Relaxed structures from a DFT study of an O vacancy in amorphous In-Ga oxide (In:Ga = 1:1)

They can include metastable forms and reference structures, such as a clean host or a free molecule. Learned potentials proposed many of the starting structures, and made any amorphous part.

A periodic cell (Ga36In36O107, charge +2), relaxed in r2SCAN:
179
Lattice="13.2129 0 0 0 13.2129 0 0 0 13.2129" pbc="T T T"
O 9.05 3.319 0.044
O 11.858 11.588 0.049
O 0.892 3.266 0.144
O 2.011 10.862 0.085
O 11.384 1.459 0.215
O 8.959 12.182 0.229
O 5.709 0.063 0.306
In 5.897 5.68 0.251
Ga 0.121 4.981 0.443
In 8.154 8.178 0.369
In 9.724 5.26 0.474
Ga 12.693 13.176 0.516
O 2.772 0.829 0.55
In 4.703 2.029 0.555
O 6.299 3.525 0.713
O 10.248 7.402 0.691
In 0.036 10.132 0.931
Ga 2.937 6.288 0.961
O 11.707 4.671 1.177
In 3.215 9.519 1.217
Ga 2.436 12.441 1.498
O 1.292 5.818 1.602
O 3.549 3.405 1.728
O 9.043 9.584 1.738
O 6.989 7.128 1.806
O 0.583 12.111 1.839
Ga 6.689 0.091 1.855
O 8.271 1.199 1.892
O 4.547 6.008 1.906
Ga 8.992 11.413 1.893
O 13.177 1.265 1.994
In 1.831 2.306 1.968
In 11.799 2.795 1.992
O 3.821 11.402 2.128
Ga 10.441 8.463 2.232
O 8.762 4.853 2.304
O 1.391 9.173 2.32
In 7.491 3.191 2.392
O 5.611 1.381 2.627
O 11.894 9.497 2.618
O 4.469 8.803 2.734
O 7.353 11.879 2.799
Ga 5.498 7.357 2.883
O 10.265 12.248 2.987
O 2.439 0.465 3.196
Ga 4.153 4.251 3.279
O 0.482 3.544 3.35
Ga 1.119 5.29 3.385
O 9.935 7.338 3.561
In 0.4 0.143 3.723
O 10.771 2.318 3.66
O 5.99 4.237 3.684
In 8.183 6.222 3.704
In 9.341 0.801 3.759
In 4.762 10.606 3.775
O 2.879 5.48 3.938
O 13.127 6.517 3.998
In 0.557 8.553 4.094
In 4.311 0.953 4.207
In 11.236 10.732 4.227
O 8.322 2.771 4.341
O 3.445 2.821 4.374
O 6.36 6.963 4.497
O 6.467 9.744 4.624
In 11.246 6.434 4.896
O 9.364 10.389 4.923
O 12.763 11.924 4.902
In 7.48 11.536 5.05
O 5.2 12.434 5.041
Ga 10.061 3.388 5.093
O 9.364 5.216 5.324
O 2.187 7.598 5.29
O 11.911 8.688 5.277
O 0.022 1.383 5.381
Ga 0.191 3.209 5.402
O 8.441 0.079 5.458
In 6.738 3.522 5.511
O 11.814 4.329 5.47
O 3.813 10.296 5.577
Ga 6.542 8.339 5.793
O 1.053 9.942 5.834
O 1.716 4.124 5.908
Ga 2.505 5.873 5.909
O 5.134 2.25 6.159
Ga 3.46 3.262 6.208
Ga 2.638 9.104 6.192
O 8.318 7.927 6.348
Ga 0.741 11.651 6.365
O 10.285 2.079 6.477
O 4.179 5.065 6.522
Ga 9.086 9.605 6.532
Ga 4.186 11.826 6.641
O 2.375 12.6 6.602
O 7.55 2.305 7.024
O 7.585 10.547 6.983
O 7.154 5.053 7.06
O 11.102 6.755 7.063
Ga 11.907 8.51 7.12
Ga 8.873 0.867 7.162
In 12.059 1.031 7.237
O 5.49 7.757 7.236
O 13.027 3.013 7.475
Ga 5.513 5.903 7.528
In 8.928 6.323 7.509
In 11.753 4.679 7.629
O 1.651 5.976 7.633
Ga 5.917 1.346 7.665
O 10.549 9.708 7.656
O 12.983 12.361 7.719
O 4.503 0.158 7.779
O 2.844 2.538 7.845
O 10.259 12.912 7.811
O 2.966 8.604 7.918
Ga 2.74 0.663 8.01
O 4.836 10.768 8.043
O 7.25 0.021 8.164
O 0.044 8.681 8.288
Ga 1.53 7.585 8.454
O 9.876 4.709 8.595
Ga 4.685 9.011 8.6
In 7.832 3.574 8.675
In 1.414 3.936 8.713
Ga 10.385 11.316 8.697
In 6.767 11.234 8.804
O 8.994 1.818 9.091
O 6.039 2.391 9.278
O 5.718 5.436 9.285
O 12.84 5.002 9.361
O 12.178 1.081 9.525
O 1.901 0.339 9.556
O 8.224 6.967 9.563
O 8.838 10.85 9.627
O 6.306 9.241 9.651
In 0.097 12.531 9.853
Ga 10.486 1.423 10.037
O 2.924 4.837 10.14
O 11.598 11.138 10.131
In 4.716 3.724 10.218
In 7.593 0.621 10.253
O 1.408 7.427 10.296
In 8.404 8.913 10.314
O 1.156 10.763 10.308
O 11.794 7.601 10.41
O 3.864 8.862 10.418
In 12.929 9.344 10.448
Ga 10.12 4.667 10.533
O 8.273 4.328 10.609
Ga 13.09 6.306 10.588
O 1.259 2.847 10.703
Ga 6.989 5.994 10.727
O 6.54 12.138 10.745
O 10.935 3.038 10.918
O 9.714 0.158 11.159
In 3.282 6.889 11.235
Ga 5.565 8.966 11.448
In 2.887 10.629 11.372
O 3.746 12.531 11.387
In 2.438 0.922 11.531
O 6.043 4.495 11.649
In 12.729 2.325 11.722
O 5.476 7.057 11.663
O 3.744 2.6 11.845
Ga 2.2 4.025 11.85
O 10.71 5.806 11.839
O 9.898 9.201 11.797
In 10.235 11.34 11.923
O 7.445 1.63 12.009
O 0.647 5.466 12.004
O 0.37 0.388 12.058
O 7.277 9.208 12.1
Ga 11.089 7.802 12.184
Ga 5.37 12.092 12.15
Ga 7.484 3.434 12.256
O 4.776 10.315 12.52
O 7.869 6.193 12.612
O 12.654 8.804 12.588
O 3.354 5.265 12.693
In 9.267 1.117 13.12
O 3.052 7.845 13.21

A periodic cell (Ga36In36O107, charge +2), relaxed in HSE06:
179
Lattice="13.2129 0 0 0 13.2129 0 0 0 13.2129" pbc="T T T"
O 3.052 7.838 0.035
O 2.015 10.829 0.111
O 11.865 11.603 0.056
O 11.384 1.474 0.235
O 0.873 3.264 0.162
O 8.985 12.199 0.227
O 5.707 0.078 0.283
In 5.938 5.685 0.26
In 8.142 8.181 0.364
In 4.689 2.031 0.548
Ga 0.125 4.985 0.461
In 9.723 5.261 0.464
Ga 12.697 13.188 0.519
O 2.766 0.82 0.551
O 6.3 3.509 0.706
O 10.226 7.416 0.679
In 0.016 10.143 0.948
Ga 2.952 6.26 0.964
O 11.703 4.666 1.178
In 3.158 9.485 1.282
Ga 2.432 12.427 1.491
O 1.304 5.809 1.612
O 3.542 3.379 1.75
O 9.021 9.589 1.728
Ga 6.684 0.099 1.833
O 6.978 7.142 1.775
O 0.584 12.121 1.827
O 8.256 1.217 1.885
In 1.821 2.291 1.948
O 4.569 5.999 1.883
Ga 8.983 11.42 1.883
O 13.167 1.262 2.008
In 11.82 2.808 2.015
Ga 10.417 8.472 2.229
O 3.787 11.372 2.155
O 8.699 4.861 2.258
In 7.453 3.192 2.408
O 1.34 9.175 2.356
O 5.591 1.365 2.609
O 11.85 9.524 2.605
O 4.467 8.791 2.756
O 7.348 11.889 2.78
Ga 5.505 7.349 2.866
O 10.235 12.258 2.996
O 2.426 0.468 3.188
O 0.486 3.536 3.343
Ga 4.145 4.21 3.305
Ga 1.129 5.274 3.395
O 9.952 7.317 3.544
O 10.739 2.335 3.64
In 0.408 0.153 3.726
In 9.323 0.819 3.743
O 5.974 4.21 3.708
In 8.211 6.207 3.696
In 4.755 10.595 3.789
O 2.891 5.462 3.936
O 13.136 6.497 4.016
In 0.56 8.527 4.133
In 4.294 0.93 4.173
In 11.236 10.755 4.205
O 8.307 2.781 4.34
O 3.466 2.787 4.408
O 6.403 6.969 4.463
O 6.455 9.755 4.655
In 11.25 6.43 4.902
O 9.386 10.369 4.912
O 12.799 11.897 4.864
In 7.514 11.521 5.026
O 5.167 12.44 5.022
Ga 10.061 3.385 5.092
O 9.375 5.21 5.289
O 2.207 7.591 5.291
O 11.924 8.656 5.283
O 8.429 0.08 5.428
O 13.21 1.385 5.375
Ga 0.188 3.209 5.432
In 6.746 3.52 5.535
O 11.811 4.329 5.484
O 3.779 10.311 5.567
Ga 6.555 8.318 5.784
O 1.723 4.125 5.888
Ga 2.514 5.868 5.917
O 1.044 9.915 5.869
O 5.153 2.3 6.214
Ga 3.472 3.262 6.228
Ga 2.643 9.096 6.2
O 8.318 7.934 6.379
Ga 0.747 11.637 6.353
O 10.284 2.063 6.459
O 4.183 5.07 6.534
Ga 9.098 9.608 6.531
Ga 4.182 11.836 6.63
O 2.37 12.592 6.61
O 7.572 2.301 7.034
O 7.631 10.597 6.971
Ga 8.871 0.852 7.142
O 7.169 5.053 7.09
O 11.084 6.748 7.064
Ga 11.913 8.496 7.126
In 12.046 1.024 7.226
O 5.499 7.752 7.225
O 13.02 3.024 7.472
Ga 5.517 5.902 7.544
In 11.75 4.685 7.636
O 1.669 5.972 7.635
In 8.921 6.34 7.553
O 10.563 9.707 7.646
Ga 5.916 1.362 7.691
O 12.982 12.356 7.691
O 4.499 0.168 7.765
O 2.806 2.527 7.831
O 10.249 12.889 7.769
O 2.976 8.594 7.921
Ga 2.737 0.659 8.009
O 4.857 10.765 8.008
O 7.25 0.038 8.178
O 0.041 8.642 8.311
Ga 1.545 7.571 8.467
O 9.884 4.718 8.607
Ga 4.69 9.02 8.598
In 7.855 3.55 8.681
In 1.408 3.929 8.717
Ga 10.382 11.315 8.686
In 6.771 11.243 8.78
O 9.015 1.806 9.104
O 6.036 2.434 9.273
O 12.862 5.027 9.337
O 5.697 5.475 9.307
O 12.167 1.045 9.466
O 1.899 0.336 9.555
O 8.222 6.993 9.573
O 6.303 9.258 9.645
O 8.829 10.849 9.598
In 0.104 12.524 9.81
Ga 10.514 1.426 10.041
O 2.923 4.805 10.129
O 11.6 11.144 10.116
In 4.726 3.744 10.235
In 7.648 0.59 10.258
O 1.437 7.399 10.306
In 8.402 8.937 10.317
O 1.147 10.767 10.345
O 11.822 7.603 10.443
O 3.862 8.87 10.422
Ga 10.115 4.654 10.549
In 12.92 9.356 10.46
O 8.268 4.33 10.595
Ga 13.108 6.304 10.59
O 1.236 2.843 10.714
Ga 6.987 6.006 10.73
O 6.529 12.155 10.717
O 10.979 3.038 10.901
O 9.745 0.16 11.165
In 3.297 6.912 11.262
Ga 5.57 8.979 11.44
In 2.884 10.626 11.402
O 3.717 12.533 11.399
In 2.423 0.927 11.527
O 6.051 4.504 11.66
O 5.472 7.07 11.68
In 12.734 2.35 11.783
O 3.733 2.597 11.846
Ga 2.19 4.033 11.822
O 10.692 5.811 11.838
O 9.917 9.232 11.767
In 10.267 11.354 11.933
O 7.481 1.628 11.988
O 0.617 5.434 12.006
O 0.363 0.416 12.068
O 7.287 9.196 12.089
Ga 5.362 12.112 12.122
Ga 7.486 3.427 12.247
Ga 11.084 7.821 12.188
O 4.793 10.339 12.484
O 7.87 6.201 12.6
O 12.64 8.832 12.601
O 3.323 5.27 12.672
In 9.277 1.132 13.123
O 9.067 3.333 13.21

A periodic cell (Ga36In36O107, charge +2), relaxed in r2SCAN:
179
Lattice="13.2129 0 0 0 13.2129 0 0 0 13.2129" pbc="T T T"
O 13.093 3.199 0.07
O 2.725 7.869 0.104
O 11.806 11.497 0.085
O 5.758 0.123 0.245
Ga 12.972 5.037 0.244
In 8.145 8.441 0.183
O 8.96 12.184 0.305
Ga 12.8 13.075 0.389
O 2.817 0.968 0.619
In 4.653 2.134 0.554
O 6.292 3.648 0.565
O 11.304 1.009 0.712
O 10.11 7.539 0.778
Ga 2.793 6.213 0.923
In 13.097 10.059 0.991
In 3.293 9.574 1.088
O 0.989 11.937 1.055
In 9.963 5.474 1.183
O 6.678 7.292 1.179
O 1.147 5.636 1.439
Ga 6.876 0.245 1.669
O 8.362 1.464 1.704
O 3.426 3.446 1.731
Ga 2.534 12.678 1.724
In 11.986 2.68 1.815
O 8.965 9.709 1.835
O 11.777 4.757 1.876
O 4.439 5.999 1.863
O 3.8 11.384 2.045
Ga 9.209 11.527 1.978
O 0.195 1.082 2.18
O 1.399 9.315 2.249
In 7.344 3.287 2.378
O 8.334 5.113 2.362
Ga 10.294 8.542 2.36
O 5.764 1.487 2.561
In 1.99 2.202 2.629
Ga 5.509 7.43 2.608
O 4.349 8.795 2.702
O 11.809 9.532 2.666
O 7.677 12.303 2.89
Ga 4.134 4.384 3.185
Ga 0.977 5.258 3.245
O 10.475 12.349 3.151
O 2.727 0.359 3.346
O 9.96 7.221 3.545
O 0.544 3.489 3.56
In 9.147 0.818 3.705
O 10.925 2.087 3.673
O 5.913 4.196 3.68
In 4.623 10.568 3.784
In 12.394 0.507 3.894
O 2.751 5.469 3.871
O 13.191 6.578 3.988
In 8.136 6.226 4.106
In 0.657 8.61 4.07
In 4.551 0.977 4.213
O 6.288 7.146 4.25
O 3.44 2.808 4.3
O 8.409 2.772 4.285
O 6.481 9.828 4.372
In 11.258 10.633 4.426
In 11.353 6.287 4.857
O 12.701 11.999 4.917
O 9.32 10.44 4.981
In 7.426 11.56 5.036
O 5.254 12.375 5.042
Ga 10.213 3.278 5.177
O 9.567 5.103 5.155
O 2.26 7.693 5.249
O 12.028 8.763 5.28
O 8.43 0.061 5.524
O 0.076 1.426 5.546
In 6.778 3.458 5.465
Ga 0.26 3.261 5.569
O 11.884 4.247 5.607
O 1.226 10.133 5.635
Ga 6.46 8.486 5.666
Ga 2.71 5.939 5.751
O 4.059 10.171 5.756
O 5.203 2.112 6.043
O 8.281 7.878 6.023
Ga 3.561 3.22 6.115
O 1.801 4.187 6.079
O 4.38 4.947 6.241
Ga 0.813 11.813 6.24
O 7.181 5.34 6.324
Ga 2.634 9.153 6.268
O 10.356 1.884 6.47
Ga 8.969 9.532 6.521
O 2.483 12.622 6.574
Ga 4.244 11.828 6.665
O 7.306 10.298 6.896
O 7.565 2.296 7.042
O 11.115 6.741 6.975
O 5.42 7.748 7.106
Ga 11.874 8.455 7.108
Ga 8.923 0.757 7.229
In 8.981 6.252 7.222
Ga 5.66 5.874 7.259
In 12.146 1.078 7.364
O 2.487 6.156 7.603
O 10.496 9.666 7.56
Ga 6.019 1.277 7.653
O 13.127 3.062 7.679
O 13.137 12.437 7.721
O 4.579 0.144 7.789
O 2.973 2.498 7.764
O 9.691 4.443 7.907
Ga 2.803 0.675 7.973
In 11.725 4.617 7.981
O 2.833 8.784 8.032
O 10.307 12.851 8.026
O 0.045 8.628 8.239
O 7.282 13.1 8.16
O 4.587 10.856 8.334
In 1.727 4.193 8.357
Ga 1.475 7.422 8.437
Ga 4.657 8.927 8.568
In 8.043 3.478 8.709
O 0.202 5.689 8.728
Ga 10.367 11.161 8.751
O 6.234 5.061 8.883
In 6.785 11.114 8.86
O 8.988 1.651 9.116
O 8.305 6.996 9.07
O 6.158 2.211 9.355
O 2.144 0.01 9.54
O 8.78 10.601 9.508
O 12.181 1.073 9.571
O 6.283 9.119 9.566
O 3.148 4.751 9.93
In 0.086 12.447 9.894
Ga 10.414 1.019 10.027
In 3.134 11.165 10.036
In 4.947 3.724 10.145
O 11.613 11.004 10.137
In 7.438 0.594 10.333
O 11.77 4.361 10.282
O 1.372 7.495 10.302
Ga 7.502 5.904 10.39
In 8.386 8.694 10.351
O 3.872 9.169 10.398
O 1.156 10.738 10.419
Ga 12.912 5.952 10.523
O 11.768 7.422 10.533
In 13.06 9.144 10.459
O 8.623 4.33 10.567
O 6.287 12.14 10.733
O 1.485 2.732 10.761
O 9.54 13.004 11.077
In 12.747 2.409 11.339
In 3.123 7.286 11.331
O 10.62 2.29 11.479
Ga 10.307 4.222 11.457
O 6.312 4.735 11.473
Ga 5.539 9.102 11.47
In 2.448 0.953 11.634
Ga 2.389 4.159 11.568
O 3.601 12.426 11.623
O 5.191 7.278 11.687
O 3.924 2.655 11.791
O 8.138 6.954 11.771
O 0.31 0.4 11.909
O 0.829 5.321 11.869
O 9.898 9.129 11.879
O 7.718 1.78 12.018
O 7.247 9.608 11.981
In 10.21 11.191 11.975
Ga 7.581 3.574 12.303
Ga 11.156 7.734 12.311
Ga 5.26 11.979 12.304
O 3.438 5.364 12.595
O 11.347 5.716 12.582
O 12.701 8.757 12.624
O 4.765 10.243 12.806
In 9.458 1.022 13.008
O 9.243 3.997 13.067
In 5.639 5.83 13.182

A periodic cell (Ga36In36O107, charge +2), relaxed in HSE06:
179
Lattice="13.2129 0 0 0 13.2129 0 0 0 13.2129" pbc="T T T"
O 13.029 3.214 0.047
O 11.792 11.485 0.076
O 2.726 7.883 0.157
In 8.14 8.422 0.168
O 5.751 0.129 0.266
Ga 13.016 5.048 0.269
O 8.958 12.143 0.31
Ga 12.775 13.049 0.351
O 2.823 0.954 0.623
In 4.644 2.127 0.556
O 6.305 3.61 0.584
O 11.307 0.999 0.685
O 10.057 7.543 0.792
Ga 2.813 6.199 0.911
In 13.088 10.084 1.029
In 10.03 5.463 1.059
In 3.307 9.577 1.129
O 0.947 11.97 1.106
O 6.702 7.252 1.167
O 1.184 5.618 1.458
Ga 6.865 0.245 1.691
O 8.37 1.434 1.704
O 3.441 3.437 1.744
In 11.962 2.663 1.789
O 4.457 5.994 1.843
O 8.907 9.686 1.85
Ga 2.513 12.693 1.752
O 11.756 4.712 1.891
Ga 9.162 11.497 1.992
O 3.748 11.373 2.103
O 0.198 1.15 2.216
O 8.433 5.035 2.281
O 1.382 9.333 2.284
In 7.365 3.258 2.377
Ga 10.255 8.542 2.365
O 5.769 1.486 2.585
Ga 5.534 7.411 2.585
O 11.757 9.55 2.641
In 1.998 2.23 2.653
O 4.417 8.805 2.698
O 7.643 12.286 2.902
O 10.436 12.329 3.134
Ga 4.16 4.38 3.187
Ga 1.023 5.287 3.269
O 2.733 0.396 3.355
O 0.588 3.529 3.587
O 9.973 7.236 3.578
In 9.159 0.79 3.704
O 10.927 2.057 3.684
O 5.95 4.204 3.669
In 4.636 10.564 3.81
In 12.435 0.549 3.919
O 2.797 5.491 3.879
In 8.2 6.169 3.979
O 13.202 6.583 4.004
In 0.663 8.617 4.098
In 4.557 0.985 4.224
O 6.379 7.1 4.194
O 8.415 2.747 4.284
O 3.469 2.827 4.305
In 11.253 10.655 4.397
O 6.463 9.812 4.455
In 11.356 6.257 4.838
O 12.712 12.013 4.877
O 9.327 10.424 4.962
O 5.258 12.383 5.041
O 9.545 5.085 5.144
In 7.436 11.551 5.065
Ga 10.216 3.252 5.175
O 2.273 7.71 5.252
O 12.041 8.802 5.261
O 8.477 0.034 5.532
Ga 0.268 3.304 5.541
In 6.79 3.457 5.45
O 0.095 1.472 5.561
O 11.868 4.242 5.59
Ga 6.489 8.389 5.63
O 1.197 10.128 5.684
O 4.006 10.21 5.747
Ga 2.713 5.96 5.763
O 5.209 2.14 6.042
Ga 3.561 3.243 6.116
O 1.801 4.214 6.066
O 8.285 7.893 6.062
Ga 0.8 11.825 6.229
O 4.361 4.974 6.276
Ga 2.623 9.163 6.29
O 7.177 5.269 6.422
O 10.373 1.867 6.493
Ga 8.976 9.55 6.521
O 2.467 12.627 6.572
Ga 4.233 11.841 6.661
O 11.129 6.747 6.937
O 7.389 10.405 6.939
O 7.569 2.266 7.007
O 5.439 7.74 7.085
Ga 11.889 8.467 7.078
Ga 8.919 0.744 7.239
In 8.983 6.254 7.202
Ga 5.654 5.872 7.296
In 12.192 1.154 7.372
O 10.517 9.68 7.538
Ga 6.011 1.278 7.644
O 2.405 6.158 7.601
O 2.922 2.5 7.722
O 13.114 3.123 7.687
O 13.108 12.481 7.684
O 4.563 0.165 7.759
O 9.714 4.463 7.91
Ga 2.791 0.686 7.955
In 11.731 4.675 7.983
O 2.868 8.753 8.035
O 0.045 8.615 8.229
O 10.268 12.85 8.158
O 7.269 13.114 8.176
In 1.708 4.217 8.342
O 4.594 10.881 8.328
Ga 1.466 7.43 8.479
In 8.037 3.47 8.62
Ga 4.669 8.961 8.57
O 0.172 5.676 8.835
Ga 10.368 11.109 8.779
O 6.181 5.103 8.938
In 6.817 11.12 8.884
O 8.976 1.66 9.117
O 8.318 6.975 9.057
O 6.147 2.232 9.323
O 2.144 0.024 9.524
O 8.792 10.539 9.529
O 12.191 1.06 9.556
O 6.284 9.129 9.559
In 0.099 12.449 9.849
Ga 10.399 0.849 9.917
O 3.136 4.67 9.891
In 3.144 11.202 10.02
O 11.632 11 10.139
In 4.943 3.708 10.167
In 7.422 0.629 10.32
O 11.692 4.357 10.34
Ga 7.463 5.882 10.347
O 1.406 7.561 10.325
O 1.17 10.753 10.341
In 8.379 8.652 10.357
O 3.889 9.233 10.41
O 8.518 4.266 10.477
In 13.082 9.163 10.456
Ga 12.812 5.928 10.62
O 11.785 7.472 10.552
O 6.299 12.163 10.74
O 1.465 2.703 10.839
O 9.514 12.94 11.072
Ga 10.17 3.98 11.276
O 10.602 2.153 11.414
In 12.721 2.358 11.358
In 3.108 7.38 11.377
Ga 2.37 4.176 11.541
O 6.29 4.72 11.505
Ga 5.539 9.138 11.478
In 2.444 0.957 11.648
O 3.613 12.454 11.598
O 8.06 6.94 11.733
O 5.153 7.326 11.711
O 3.94 2.641 11.8
O 0.309 0.371 11.898
O 0.849 5.317 11.861
O 9.893 9.107 11.899
O 7.737 1.77 12.02
O 7.251 9.594 11.98
In 10.202 11.153 11.98
Ga 7.542 3.553 12.324
Ga 5.258 12.002 12.305
Ga 11.222 7.793 12.354
O 3.436 5.384 12.566
O 12.738 8.848 12.622
O 11.545 5.911 12.68
O 4.767 10.273 12.831
O 9.267 4.042 12.928
In 9.455 0.939 12.982
In 5.634 5.858 13.149

A periodic cell (Ga36In36O107, charge +2), relaxed in r2SCAN:
179
Lattice="13.2129 0 0 0 13.2129 0 0 0 13.2129" pbc="T T T"
O 0.015 3.272 0.184
O 2.724 7.855 0.155
In 8.186 8.564 0.23
O 5.807 0.115 0.314
Ga 12.971 5.118 0.254
O 11.799 11.511 0.26
O 9.018 12.214 0.314
O 11.466 1.166 0.368
In 4.721 2.125 0.534
Ga 12.895 13.028 0.458
O 2.859 0.968 0.672
O 6.367 3.575 0.66
O 10.091 7.597 0.769
In 9.997 5.49 0.944
Ga 2.882 6.135 0.85
In 13.167 10.05 1.039
O 1.11 11.86 1.032
In 3.316 9.561 1.117
O 1.191 5.68 1.401
O 6.876 7.373 1.427
Ga 6.936 0.254 1.731
O 8.451 1.453 1.748
O 3.467 3.477 1.657
O 4.566 5.996 1.745
In 12.029 2.711 1.84
O 11.735 4.793 1.81
O 9.036 9.779 1.845
Ga 2.599 12.65 1.75
Ga 9.279 11.59 2
O 0.211 0.984 2.087
O 3.862 11.367 2.085
O 8.438 5.054 2.205
Ga 10.359 8.594 2.323
O 1.448 9.312 2.303
In 7.429 3.249 2.445
In 2.015 2.19 2.5
O 5.841 1.489 2.644
Ga 5.486 7.416 2.678
O 11.892 9.507 2.712
O 4.33 8.762 2.754
O 7.72 12.281 2.91
Ga 4.179 4.364 3.131
Ga 1.015 5.269 3.191
O 10.532 12.325 3.189
O 2.715 0.367 3.36
O 0.541 3.482 3.445
O 11.029 1.956 3.521
O 9.975 7.328 3.537
O 5.969 4.251 3.665
In 9.263 0.882 3.82
O 2.808 5.49 3.783
In 8.161 6.342 3.784
In 4.631 10.541 3.824
In 12.454 0.455 3.864
O 13.203 6.536 4.005
In 0.663 8.578 4.084
In 4.548 0.953 4.215
O 3.458 2.828 4.212
O 6.29 7.049 4.313
O 8.475 2.865 4.404
O 6.482 9.761 4.391
In 11.267 10.606 4.46
In 11.306 6.358 4.84
O 12.747 11.955 4.905
O 9.33 10.374 4.991
In 7.45 11.517 4.998
O 5.273 12.352 5.053
O 9.338 5.342 5.19
O 2.3 7.689 5.218
O 12.011 8.683 5.299
Ga 0.147 3.306 5.44
O 0.085 1.467 5.5
In 6.687 3.512 5.48
O 11.744 4.296 5.496
O 8.503 13.186 5.531
Ga 9.969 3.495 5.61
Ga 2.702 5.937 5.687
Ga 6.44 8.435 5.692
O 1.207 10.071 5.68
O 4.058 10.147 5.782
O 1.718 4.231 5.946
O 5.139 2.124 6.02
Ga 3.48 3.211 6.031
O 8.222 7.903 6.12
O 4.354 4.93 6.21
Ga 0.826 11.769 6.245
Ga 2.64 9.117 6.296
O 10.367 1.783 6.414
Ga 8.949 9.548 6.575
O 2.495 12.569 6.562
Ga 4.266 11.803 6.675
O 7.546 2.159 6.906
O 7.06 4.997 6.949
O 7.313 10.369 6.915
O 11.066 6.729 7.02
O 5.383 7.738 7.114
Ga 11.872 8.437 7.141
Ga 8.916 0.704 7.228
In 8.889 6.239 7.208
In 12.201 1.135 7.34
Ga 5.444 5.871 7.444
O 9.699 4.239 7.498
Ga 5.987 1.273 7.612
O 2.81 2.457 7.61
O 13.038 3.161 7.583
O 2.474 6.136 7.555
O 10.522 9.687 7.56
O 13.152 12.474 7.691
O 4.565 0.142 7.776
Ga 2.781 0.657 7.927
In 11.697 4.753 7.922
O 2.857 8.744 8.054
O 10.295 12.851 8.149
In 1.646 4.205 8.229
O 0.078 8.625 8.212
O 7.259 13.102 8.192
O 4.612 10.851 8.349
In 7.968 3.457 8.49
Ga 1.48 7.385 8.462
Ga 4.666 8.92 8.595
O 0.191 5.742 8.761
Ga 10.383 11.124 8.806
In 6.799 11.114 8.89
O 8.974 1.679 9.071
O 8.33 6.945 9.13
O 6.128 2.35 9.227
O 5.723 5.487 9.229
O 2.198 0.029 9.538
O 8.785 10.547 9.501
O 12.237 1.071 9.568
O 6.299 9.098 9.584
O 2.964 4.55 9.843
Ga 10.43 0.916 9.874
In 0.135 12.475 9.866
In 3.185 11.203 10.035
O 11.395 4.696 10.051
In 4.843 3.736 10.249
O 11.645 11.018 10.177
In 7.417 0.652 10.286
O 8.406 4.339 10.286
O 1.412 7.562 10.31
O 1.205 10.767 10.333
Ga 7.282 5.914 10.361
In 8.379 8.664 10.368
O 3.902 9.202 10.43
In 13.131 9.187 10.429
Ga 12.677 6.018 10.506
O 11.725 7.604 10.487
O 6.301 12.175 10.754
O 1.384 2.638 11.005
Ga 10.062 4.093 11.108
O 9.586 13.001 11.067
O 10.612 2.314 11.284
In 3.116 7.336 11.378
Ga 2.105 4.254 11.475
Ga 5.539 9.135 11.503
O 6.251 4.679 11.586
In 2.519 0.942 11.653
In 12.676 2.161 11.681
O 4.136 2.398 11.734
O 3.618 12.386 11.68
O 0.634 5.354 11.765
O 5.151 7.348 11.842
O 0.39 0.244 11.942
O 7.873 6.863 11.893
O 9.87 9.156 11.907
O 7.743 1.759 12.004
O 7.262 9.619 11.976
In 10.297 11.217 12.014
Ga 11.214 7.841 12.322
Ga 5.297 11.997 12.346
Ga 7.491 3.518 12.353
O 3.288 5.331 12.436
O 11.468 5.935 12.581
O 12.739 8.871 12.607
O 9.219 4.087 12.796
O 4.821 10.257 12.873
In 9.492 1.01 12.959
In 5.992 6.02 13.211
